Relaxed structures: Sc3FeO

Biaxial strain was applied to Sc3FeO in the (111) plane. Positive strain is tensile. Indices refer to the conventional cell of the ordered crystal (Pm-3m). The atoms and the rest of the lattice relaxed, so that the only stress is the imposed one.

Sc3FeO (Pm-3m), spin-polarized, relaxed in SOGGA11 (VASP):
{"group": "Pm-3m", "cell": {"a": 4.388}, "sites": [["Fe", "1a", 0, 0, 0], ["O", "1b", 0.5, 0.5, 0.5], ["Sc", "3c", 0, 0.5, 0.5]]}

Sc3FeO (Pm-3m), spin-polarized, relaxed in r2SCAN+rVV10 (our DFT code):
{"group": "Pm-3m", "cell": {"a": 4.339}, "sites": [["Fe", "1a", 0, 0, 0], ["O", "1b", 0.5, 0.5, 0.5], ["Sc", "3c", 0, 0.5, 0.5]]}

Sc3FeO (Pm-3m), -0.5% biaxial strain in the (111) plane, spin-polarized, relaxed in r2SCAN (our DFT code):
{"group": "R-3m", "cell": {"a": 6.124, "c": 7.561}, "sites": [["Fe", "3a", 0, 0, 0], ["O", "3b", 0, 0, 0.5], ["Sc", "9e", 0, 0.5, 0]]}

Sc3FeO (Pm-3m), -0.5% biaxial strain in the (111) plane, spin-polarized, relaxed in PBEsol (our DFT code):
{"group": "R-3m", "cell": {"a": 6.021, "c": 7.436}, "sites": [["Fe", "3a", 0, 0, 0], ["O", "3b", 0, 0, 0.5], ["Sc", "9e", 0, 0.5, 0]]}

Sc3FeO (Pm-3m), -0.5% biaxial strain in the (111) plane, spin-polarized, relaxed in SOGGA11 (VASP):
{"group": "R-3m", "cell": {"a": 6.175, "c": 7.622}, "sites": [["Fe", "3a", 0, 0, 0], ["O", "3b", 0, 0, 0.5], ["Sc", "9e", 0, 0.5, 0]]}

Sc3FeO (Pm-3m), -0.5% biaxial strain in the (111) plane, spin-polarized, relaxed in r2SCAN+rVV10 (our DFT code):
{"group": "R-3m", "cell": {"a": 6.106, "c": 7.539}, "sites": [["Fe", "3a", 0, 0, 0], ["O", "3b", 0, 0, 0.5], ["Sc", "9e", 0, 0.5, 0]]}

Sc3FeO (Pm-3m), -1% biaxial strain in the (111) plane, spin-polarized, relaxed in r2SCAN (our DFT code):
{"group": "R-3m", "cell": {"a": 6.093, "c": 7.585}, "sites": [["Fe", "3a", 0, 0, 0], ["O", "3b", 0, 0, 0.5], ["Sc", "9e", 0, 0.5, 0]]}

Sc3FeO (Pm-3m), -1% biaxial strain in the (111) plane, spin-polarized, relaxed in PBEsol (our DFT code):
{"group": "R-3m", "cell": {"a": 5.99, "c": 7.462}, "sites": [["Fe", "3a", 0, 0, 0], ["O", "3b", 0, 0, 0.5], ["Sc", "9e", 0, 0.5, 0]]}

Sc3FeO (Pm-3m), -1% biaxial strain in the (111) plane, spin-polarized, relaxed in SOGGA11 (VASP):
{"group": "R-3m", "cell": {"a": 6.144, "c": 7.643}, "sites": [["Fe", "3a", 0, 0, 0], ["O", "3b", 0, 0, 0.5], ["Sc", "9e", 0, 0.5, 0]]}

Sc3FeO (Pm-3m), -1% biaxial strain in the (111) plane, spin-polarized, relaxed in r2SCAN+rVV10 (our DFT code):
{"group": "R-3m", "cell": {"a": 6.075, "c": 7.563}, "sites": [["Fe", "3a", 0, 0, 0], ["O", "3b", 0, 0, 0.5], ["Sc", "9e", 0, 0.5, 0]]}

Sc3FeO (Pm-3m), -1.5% biaxial strain in the (111) plane, spin-polarized, relaxed in r2SCAN (our DFT code):
{"group": "R-3m", "cell": {"a": 6.062, "c": 7.609}, "sites": [["Fe", "3a", 0, 0, 0], ["O", "3b", 0, 0, 0.5], ["Sc", "9e", 0, 0.5, 0]]}

Sc3FeO (Pm-3m), -1.5% biaxial strain in the (111) plane, spin-polarized, relaxed in PBEsol (our DFT code):
{"group": "R-3m", "cell": {"a": 5.96, "c": 7.488}, "sites": [["Fe", "3a", 0, 0, 0], ["O", "3b", 0, 0, 0.5], ["Sc", "9e", 0, 0.5, 0]]}

Sc3FeO (Pm-3m), -1.5% biaxial strain in the (111) plane, spin-polarized, relaxed in SOGGA11 (VASP):
{"group": "R-3m", "cell": {"a": 6.113, "c": 7.665}, "sites": [["Fe", "3a", 0, 0, 0], ["O", "3b", 0, 0, 0.5], ["Sc", "9e", 0, 0.5, 0]]}

Sc3FeO (Pm-3m), -1.5% biaxial strain in the (111) plane, spin-polarized, relaxed in r2SCAN+rVV10 (our DFT code):
{"group": "R-3m", "cell": {"a": 6.044, "c": 7.587}, "sites": [["Fe", "3a", 0, 0, 0], ["O", "3b", 0, 0, 0.5], ["Sc", "9e", 0, 0.5, 0]]}

Sc3FeO (Pm-3m), -1.5% biaxial strain in the (111) plane, other dimensions held, spin-polarized, relaxed in r2SCAN (our DFT code):
{"group": "R-3m", "cell": {"a": 6.062, "c": 7.538}, "sites": [["Fe", "3a", 0, 0, 0], ["O", "3b", 0, 0, 0.5], ["Sc", "9e", 0, 0.5, 0]]}

Sc3FeO (Pm-3m), -1.5% biaxial strain in the (111) plane, other dimensions held, spin-polarized, relaxed in PBEsol (our DFT code):
{"group": "R-3m", "cell": {"a": 5.96, "c": 7.411}, "sites": [["Fe", "3a", 0, 0, 0], ["O", "3b", 0, 0, 0.5], ["Sc", "9e", 0, 0.5, 0]]}

Sc3FeO (Pm-3m), -1.5% biaxial strain in the (111) plane, other dimensions held, spin-polarized, relaxed in SOGGA11 (VASP):
{"group": "R-3m", "cell": {"a": 6.113, "c": 7.6}, "sites": [["Fe", "3a", 0, 0, 0], ["O", "3b", 0, 0, 0.5], ["Sc", "9e", 0, 0.5, 0]]}

Sc3FeO (Pm-3m), -1.5% biaxial strain in the (111) plane, other dimensions held, spin-polarized, relaxed in r2SCAN+rVV10 (our DFT code):
{"group": "R-3m", "cell": {"a": 6.044, "c": 7.515}, "sites": [["Fe", "3a", 0, 0, 0], ["O", "3b", 0, 0, 0.5], ["Sc", "9e", 0, 0.5, 0]]}
